Relaxed structures from a DFT study of Ru(C6H6)(chd) adsorbed on Ru(0001)

They can include metastable forms and reference structures, such as a clean host or a free molecule. Learned potentials proposed many of the starting structures, and made any amorphous part.

A slab (C12H14Ru101), relaxed in rev-vdW-DF2 with the first 50 atoms held:
127
Lattice="13.5531 0 0 -6.7765 11.7373 0 0 0 27.5" pbc="T T F"
Ru 0 1.565 6
Ru 2.711 1.565 6
Ru 5.421 1.565 6
Ru 8.132 1.565 6
Ru 10.842 1.565 6
Ru -1.355 3.912 6
Ru 1.355 3.912 6
Ru 4.066 3.912 6
Ru 6.777 3.912 6
Ru 9.487 3.912 6
Ru -2.711 6.26 6
Ru 0 6.26 6
Ru 2.711 6.26 6
Ru 5.421 6.26 6
Ru 8.132 6.26 6
Ru -4.066 8.607 6
Ru -1.355 8.607 6
Ru 1.355 8.607 6
Ru 4.066 8.607 6
Ru 6.776 8.607 6
Ru -5.421 10.955 6
Ru -2.711 10.955 6
Ru 0 10.955 6
Ru 2.711 10.955 6
Ru 5.421 10.955 6
Ru 1.355 0.782 8.138
Ru 4.066 0.782 8.138
Ru 6.777 0.782 8.138
Ru 9.487 0.782 8.138
Ru 12.198 0.782 8.138
Ru 0 3.13 8.138
Ru 2.711 3.13 8.138
Ru 5.421 3.13 8.138
Ru 8.132 3.13 8.138
Ru 10.843 3.13 8.138
Ru -1.355 5.477 8.138
Ru 1.355 5.477 8.138
Ru 4.066 5.477 8.138
Ru 6.777 5.477 8.138
Ru 9.487 5.477 8.138
Ru -2.711 7.825 8.138
Ru 0 7.825 8.138
Ru 2.711 7.825 8.138
Ru 5.421 7.825 8.138
Ru 8.132 7.825 8.138
Ru -4.066 10.172 8.138
Ru -1.355 10.172 8.138
Ru 1.355 10.172 8.138
Ru 4.066 10.172 8.138
Ru 6.777 10.172 8.138
Ru 0.001 1.565 10.266
Ru 2.709 1.563 10.274
Ru 5.418 1.564 10.266
Ru 8.129 1.561 10.276
Ru 10.841 1.563 10.275
Ru -1.353 3.915 10.274
Ru 1.356 3.911 10.276
Ru 4.065 3.911 10.276
Ru 6.779 3.909 10.282
Ru 9.483 3.914 10.268
Ru -2.708 6.264 10.276
Ru 0 6.26 10.284
Ru 2.71 6.262 10.273
Ru 5.421 6.26 10.281
Ru 8.136 6.259 10.282
Ru -4.067 8.611 10.266
Ru -1.358 8.608 10.276
Ru 1.357 8.607 10.273
Ru 4.064 8.607 10.273
Ru 6.777 8.609 10.275
Ru -5.42 10.957 10.274
Ru -2.714 10.957 10.275
Ru -0.002 10.956 10.276
Ru 2.71 10.954 10.284
Ru 5.422 10.955 10.276
Ru 9.483 0.723 12.337
Ru 1.351 0.785 12.345
Ru 4.067 0.784 12.343
Ru 6.746 0.755 12.333
Ru 12.222 0.759 12.333
Ru 0.034 3.119 12.333
Ru 2.709 3.129 12.342
Ru 5.389 3.125 12.333
Ru -1.304 5.509 12.338
Ru 1.357 5.473 12.342
Ru 4.066 5.473 12.341
Ru 6.727 5.506 12.335
Ru -0.003 7.828 12.342
Ru 2.712 7.824 12.34
Ru 5.425 7.827 12.341
Ru -2.702 7.864 12.332
Ru 8.119 7.856 12.332
Ru -4.066 10.171 12.343
Ru -1.355 10.172 12.34
Ru 1.351 10.173 12.342
Ru 4.071 10.174 12.342
Ru 6.776 10.175 12.342
Ru 8.102 3.109 12.393
Ru 10.857 3.122 12.35
Ru 9.488 5.515 12.387
C 9.308 2.559 14.55
C 10.594 4.705 14.545
C 10.599 3.244 14.558
C 8.05 3.298 14.64
C 9.349 5.465 14.637
H 9.292 1.479 14.742
H -2.014 5.23 14.732
H 11.502 2.703 14.851
H 7.149 2.758 14.939
C 8.116 4.731 14.886
H 9.401 6.514 14.933
H 7.187 5.289 15.058
Ru 9.415 3.96 16.389
H 8.644 1.649 17.822
H -2.514 5.788 17.802
C 9.172 2.588 18.021
C 10.489 4.863 18.01
H 11.094 1.66 18.241
H -1.301 3.663 18.235
H 7.266 3.73 18.236
C 8.358 3.753 18.219
C 9.073 4.99 18.213
H 8.55 5.949 18.226
C 10.504 2.448 18.735
C 11.276 3.784 18.73
H 10.329 2.096 19.768
H -2.057 4.118 19.761

A slab (C12H14Ru101), relaxed in rev-vdW-DF2 with the first 50 atoms held:
127
Lattice="13.5531 0 0 -6.7765 11.7373 0 0 0 27.5" pbc="T T F"
Ru 0 1.565 6
Ru 2.711 1.565 6
Ru 5.421 1.565 6
Ru 8.132 1.565 6
Ru 10.842 1.565 6
Ru -1.355 3.912 6
Ru 1.355 3.912 6
Ru 4.066 3.912 6
Ru 6.777 3.912 6
Ru 9.487 3.912 6
Ru -2.711 6.26 6
Ru 0 6.26 6
Ru 2.711 6.26 6
Ru 5.421 6.26 6
Ru 8.132 6.26 6
Ru -4.066 8.607 6
Ru -1.355 8.607 6
Ru 1.355 8.607 6
Ru 4.066 8.607 6
Ru 6.776 8.607 6
Ru -5.421 10.955 6
Ru -2.711 10.955 6
Ru 0 10.955 6
Ru 2.711 10.955 6
Ru 5.421 10.955 6
Ru 1.355 0.782 8.138
Ru 4.066 0.782 8.138
Ru 6.777 0.782 8.138
Ru 9.487 0.782 8.138
Ru 12.198 0.782 8.138
Ru 0 3.13 8.138
Ru 2.711 3.13 8.138
Ru 5.421 3.13 8.138
Ru 8.132 3.13 8.138
Ru 10.843 3.13 8.138
Ru -1.355 5.477 8.138
Ru 1.355 5.477 8.138
Ru 4.066 5.477 8.138
Ru 6.777 5.477 8.138
Ru 9.487 5.477 8.138
Ru -2.711 7.825 8.138
Ru 0 7.825 8.138
Ru 2.711 7.825 8.138
Ru 5.421 7.825 8.138
Ru 8.132 7.825 8.138
Ru -4.066 10.172 8.138
Ru -1.355 10.172 8.138
Ru 1.355 10.172 8.138
Ru 4.066 10.172 8.138
Ru 6.777 10.172 8.138
Ru 0 1.568 10.274
Ru 2.709 1.572 10.274
Ru 5.42 1.567 10.274
Ru 8.131 1.567 10.277
Ru 10.842 1.567 10.277
Ru -1.355 3.914 10.275
Ru 1.359 3.912 10.274
Ru 4.06 3.912 10.274
Ru 6.774 3.916 10.276
Ru 9.486 3.909 10.268
Ru -2.706 6.262 10.264
Ru 0 6.263 10.271
Ru 2.709 6.261 10.272
Ru 5.418 6.263 10.271
Ru 8.126 6.261 10.261
Ru -4.067 8.604 10.286
Ru -1.356 8.608 10.28
Ru 1.356 8.608 10.275
Ru 4.062 8.61 10.274
Ru 6.774 8.61 10.278
Ru -5.42 10.956 10.275
Ru -2.715 10.956 10.276
Ru -0.002 10.958 10.28
Ru 2.71 10.959 10.269
Ru 5.42 10.96 10.28
Ru 1.355 0.788 12.341
Ru 4.067 0.788 12.341
Ru 6.775 0.793 12.343
Ru 9.488 0.786 12.34
Ru 12.199 0.793 12.344
Ru 0 3.133 12.342
Ru 2.71 3.132 12.344
Ru 5.421 3.133 12.341
Ru 8.123 3.112 12.333
Ru 10.85 3.113 12.333
Ru -1.314 5.452 12.33
Ru 1.353 5.484 12.341
Ru 4.068 5.481 12.341
Ru 6.735 5.455 12.33
Ru 0.042 7.834 12.332
Ru 2.711 7.819 12.343
Ru 5.376 7.837 12.329
Ru -4.069 10.219 12.337
Ru -1.322 10.2 12.331
Ru 1.355 10.176 12.339
Ru 4.065 10.177 12.338
Ru 6.741 10.202 12.329
Ru 9.487 5.467 12.351
Ru -2.671 7.849 12.42
Ru 8.09 7.85 12.413
C 9.478 6.032 14.523
C -2.823 6.802 14.529
C 8.222 6.795 14.509
C -2.821 8.266 14.634
C 8.213 8.262 14.622
H 7.295 6.256 14.735
H -1.896 6.266 14.76
H 9.479 4.995 14.877
H -1.897 8.759 14.941
H 7.283 8.75 14.921
C -4.083 8.933 14.93
H -4.087 10.009 15.142
Ru -4.103 7.396 16.373
H 7.018 6.964 17.739
H -1.748 6.881 17.855
C -2.828 6.913 18.03
C 8.09 6.959 17.967
H 8.206 4.83 18.2
H 10.518 4.789 18.246
C -3.413 8.211 18.208
C 8.71 8.236 18.174
H -2.831 9.135 18.226
H 8.162 9.181 18.166
C 8.597 5.73 18.699
C 10.14 5.701 18.732
H 8.181 5.716 19.723
H -3.041 5.669 19.773

A slab (C12H14Ru101), relaxed in rev-vdW-DF2 with the first 50 atoms held:
127
Lattice="13.5531 0 0 -6.7765 11.7373 0 0 0 27.5" pbc="T T F"
Ru 0 1.565 6
Ru 2.711 1.565 6
Ru 5.421 1.565 6
Ru 8.132 1.565 6
Ru 10.842 1.565 6
Ru -1.355 3.912 6
Ru 1.355 3.912 6
Ru 4.066 3.912 6
Ru 6.777 3.912 6
Ru 9.487 3.912 6
Ru -2.711 6.26 6
Ru 0 6.26 6
Ru 2.711 6.26 6
Ru 5.421 6.26 6
Ru 8.132 6.26 6
Ru -4.066 8.607 6
Ru -1.355 8.607 6
Ru 1.355 8.607 6
Ru 4.066 8.607 6
Ru 6.776 8.607 6
Ru -5.421 10.955 6
Ru -2.711 10.955 6
Ru 0 10.955 6
Ru 2.711 10.955 6
Ru 5.421 10.955 6
Ru 1.355 0.782 8.138
Ru 4.066 0.782 8.138
Ru 6.777 0.782 8.138
Ru 9.487 0.782 8.138
Ru 12.198 0.782 8.138
Ru 0 3.13 8.138
Ru 2.711 3.13 8.138
Ru 5.421 3.13 8.138
Ru 8.132 3.13 8.138
Ru 10.843 3.13 8.138
Ru -1.355 5.477 8.138
Ru 1.355 5.477 8.138
Ru 4.066 5.477 8.138
Ru 6.777 5.477 8.138
Ru 9.487 5.477 8.138
Ru -2.711 7.825 8.138
Ru 0 7.825 8.138
Ru 2.711 7.825 8.138
Ru 5.421 7.825 8.138
Ru 8.132 7.825 8.138
Ru -4.066 10.172 8.138
Ru -1.355 10.172 8.138
Ru 1.355 10.172 8.138
Ru 4.066 10.172 8.138
Ru 6.777 10.172 8.138
Ru -0.002 1.564 10.282
Ru 2.708 1.567 10.273
Ru 5.419 1.566 10.283
Ru 8.128 1.57 10.276
Ru 10.836 1.563 10.281
Ru -1.358 3.913 10.276
Ru 1.356 3.911 10.273
Ru 4.063 3.912 10.273
Ru 6.777 3.915 10.275
Ru 9.485 3.916 10.266
Ru -2.713 6.262 10.275
Ru -0.002 6.261 10.276
Ru 2.71 6.26 10.284
Ru 5.423 6.26 10.276
Ru 8.134 6.262 10.275
Ru -4.066 8.606 10.274
Ru -1.359 8.607 10.266
Ru 1.355 8.606 10.274
Ru 4.066 8.602 10.275
Ru 6.777 8.606 10.265
Ru -5.421 10.953 10.276
Ru -2.713 10.954 10.276
Ru -0.003 10.956 10.275
Ru 2.712 10.958 10.268
Ru 5.417 10.952 10.28
Ru 1.356 0.778 12.341
Ru 4.065 0.779 12.341
Ru 6.725 0.817 12.336
Ru 12.246 0.81 12.336
Ru -0.003 3.132 12.341
Ru 2.711 3.13 12.34
Ru 5.424 3.133 12.341
Ru 8.121 3.168 12.334
Ru 10.852 3.161 12.332
Ru -1.353 5.479 12.341
Ru 1.351 5.479 12.341
Ru 4.071 5.479 12.342
Ru 6.779 5.478 12.341
Ru 9.489 5.476 12.343
Ru -2.707 7.826 12.344
Ru -0.026 7.803 12.332
Ru 2.715 7.764 12.337
Ru 5.452 7.795 12.332
Ru 8.13 7.827 12.343
Ru -4.063 10.171 12.342
Ru -1.387 10.164 12.333
Ru 6.81 10.167 12.331
Ru 9.486 0.819 12.392
Ru 1.34 10.163 12.351
Ru 4.098 10.152 12.386
C 2.867 9.59 14.539
C 8.404 0.026 14.559
C 9.663 0.759 14.641
C 1.591 10.302 14.56
C 4.14 10.303 14.632
H 2.861 8.508 14.724
H 7.47 0.569 14.751
C 10.881 -0.001 14.886
H 9.636 1.808 14.943
H 5.03 9.742 14.925
H 0.678 9.78 14.857
H 11.823 0.535 15.055
Ru 2.807 10.972 16.39
H 3.641 8.657 17.773
H 7.949 1.015 17.859
C 8.52 0.098 18.042
C 3.1 9.584 17.995
C 9.935 0.247 18.224
H 10.443 1.214 18.241
H 1.203 8.613 18.244
C 3.897 10.76 18.198
H 4.989 10.757 18.196
H 0.008 10.594 18.269
C 1.786 9.409 18.733
C 0.987 10.728 18.755
H 1.989 9.052 19.76
H 0.771 11.042 19.793

A slab (C12H14Ru101), relaxed in rev-vdW-DF2 with the first 50 atoms held:
127
Lattice="13.5531 0 0 -6.7765 11.7373 0 0 0 27.5" pbc="T T F"
Ru 0 1.565 6
Ru 2.711 1.565 6
Ru 5.421 1.565 6
Ru 8.132 1.565 6
Ru 10.842 1.565 6
Ru -1.355 3.912 6
Ru 1.355 3.912 6
Ru 4.066 3.912 6
Ru 6.777 3.912 6
Ru 9.487 3.912 6
Ru -2.711 6.26 6
Ru 0 6.26 6
Ru 2.711 6.26 6
Ru 5.421 6.26 6
Ru 8.132 6.26 6
Ru -4.066 8.607 6
Ru -1.355 8.607 6
Ru 1.355 8.607 6
Ru 4.066 8.607 6
Ru 6.776 8.607 6
Ru -5.421 10.955 6
Ru -2.711 10.955 6
Ru 0 10.955 6
Ru 2.711 10.955 6
Ru 5.421 10.955 6
Ru 1.355 0.782 8.138
Ru 4.066 0.782 8.138
Ru 6.777 0.782 8.138
Ru 9.487 0.782 8.138
Ru 12.198 0.782 8.138
Ru 0 3.13 8.138
Ru 2.711 3.13 8.138
Ru 5.421 3.13 8.138
Ru 8.132 3.13 8.138
Ru 10.843 3.13 8.138
Ru -1.355 5.477 8.138
Ru 1.355 5.477 8.138
Ru 4.066 5.477 8.138
Ru 6.777 5.477 8.138
Ru 9.487 5.477 8.138
Ru -2.711 7.825 8.138
Ru 0 7.825 8.138
Ru 2.711 7.825 8.138
Ru 5.421 7.825 8.138
Ru 8.132 7.825 8.138
Ru -4.066 10.172 8.138
Ru -1.355 10.172 8.138
Ru 1.355 10.172 8.138
Ru 4.066 10.172 8.138
Ru 6.777 10.172 8.138
Ru 0.001 1.567 10.275
Ru 2.711 1.564 10.276
Ru 5.42 1.564 10.275
Ru 8.134 1.562 10.283
Ru 10.839 1.567 10.267
Ru -1.352 3.917 10.275
Ru 1.356 3.913 10.284
Ru 4.066 3.915 10.273
Ru 6.777 3.913 10.281
Ru 9.491 3.912 10.282
Ru -2.711 6.263 10.266
Ru -0.002 6.261 10.275
Ru 2.712 6.259 10.273
Ru 5.419 6.259 10.273
Ru 8.133 6.261 10.276
Ru -4.065 8.609 10.274
Ru -1.358 8.609 10.275
Ru 1.353 8.609 10.276
Ru 4.066 8.607 10.284
Ru 6.778 8.607 10.276
Ru -5.42 10.954 10.265
Ru -2.711 10.953 10.274
Ru -0.003 10.954 10.266
Ru 2.709 10.951 10.276
Ru 5.421 10.952 10.274
Ru 1.39 0.772 12.332
Ru 4.065 0.781 12.342
Ru 6.744 0.778 12.333
Ru 12.215 0.772 12.35
Ru 2.712 3.125 12.342
Ru 5.422 3.125 12.341
Ru 0.051 3.163 12.338
Ru 8.082 3.159 12.336
Ru -1.347 5.518 12.332
Ru 1.353 5.481 12.342
Ru 4.067 5.477 12.34
Ru 6.781 5.479 12.341
Ru 9.475 5.507 12.333
Ru -2.711 7.824 12.343
Ru 0.001 7.825 12.34
Ru 2.706 7.827 12.341
Ru 5.426 7.826 12.342
Ru 8.133 7.826 12.342
Ru 1.327 10.146 12.333
Ru 4.066 10.112 12.339
Ru 6.804 10.147 12.332
Ru -4.07 10.175 12.344
Ru -1.354 10.173 12.344
Ru 9.455 0.765 12.384
Ru 10.845 3.166 12.389
C 10.762 0.194 14.55
C 11.963 2.387 14.546
C 9.478 0.883 14.639
C 12.024 0.927 14.558
C 10.691 3.1 14.638
H -0.664 2.947 14.733
H 4.009 10.849 14.734
H 12.949 0.421 14.845
H 8.599 0.308 14.936
C 9.487 2.319 14.881
H 10.702 4.15 14.936
H 8.537 2.839 15.054
Ru 10.817 1.593 16.387
H -1.111 3.426 17.791
H 3.308 11.005 17.814
C 10.607 0.21 18.012
C 11.902 2.496 18.001
H 0.13 1.318 18.212
C 9.785 1.365 18.23
C 10.488 2.61 18.222
H 9.955 3.563 18.248
H 5.767 11.042 18.184
H 8.694 1.331 18.261
C 11.952 0.075 18.703
C 12.706 1.421 18.709
H -0.631 1.748 19.742
H 5.025 11.439 19.732
